Relaxed surfaces of Ba2TaTi3As4O2 (Cmmm)

Miller indices refer to the conventional cell with roughly a = 8.1 Å, b = 8.1 Å, c = 7.4 Å. A slab's termination, or an adsorbate's site, needn't be the most stable one. Unless it was free, the lattice is the bulk crystal's, which may come from another functional.

A (001) slab (8 As, 4 Ba, 4 O, 2 Ta and 6 Ti atoms), relaxed in RPBE:
24
Lattice="8.2082 0 0 0 8.2354 0 0 0 23.3162" pbc="T T F"
Ba 4.105 2.042 8.491
Ba 0.001 6.16 8.491
As 2.036 0.004 9.833
As 6.175 0.003 9.833
As 2.071 4.121 9.833
As 6.14 4.122 9.833
O 4.105 2.035 11.54
O 0.001 6.153 11.54
Ti 4.092 0 11.658
Ta 8.205 0 11.658
Ti 2.054 2.056 11.661
Ti 6.158 2.062 11.656
Ta 4.101 4.118 11.658
Ti 8.197 4.118 11.658
Ti 2.054 6.18 11.656
Ti 6.158 6.173 11.661
O 0.001 2.082 11.776
O 4.105 6.2 11.776
As 2.071 4.115 13.483
As 6.14 4.113 13.483
As 2.036 8.231 13.483
As 6.175 8.232 13.483
Ba 0.001 2.075 14.825
Ba 4.105 6.193 14.825

A (001) slab with O added as an adsorbate (8 As, 4 Ba, 5 O, 2 Ta and 6 Ti atoms, net moment 0.1 μB), relaxed in RPBE with the first 18 atoms held:
25
Lattice="8.2082 0 0 0 8.2354 0 0 0 23.3162" pbc="T T F"
Ba 4.105 2.042 7.241
Ba 0.001 6.16 7.241
As 2.036 0.004 8.583
As 6.175 0.003 8.583
As 2.071 4.121 8.583
As 6.14 4.122 8.583
O 4.105 2.035 10.29
O 0.001 6.153 10.29
Ti 4.092 0 10.408
Ta 8.205 0 10.408
Ti 2.054 2.056 10.411
Ti 6.158 2.062 10.406
Ta 4.101 4.118 10.408
Ti 8.197 4.118 10.408
Ti 2.054 6.18 10.406
Ti 6.158 6.173 10.411
O 0.001 2.082 10.526
O 4.105 6.2 10.526
As 2.043 4.122 12.06
As 6.136 4.111 12.236
As 2.039 8.234 12.239
As 6.181 8.231 12.245
Ba 0.172 2.239 13.708
Ba 3.927 6.009 13.71
O 2.061 4.132 13.92
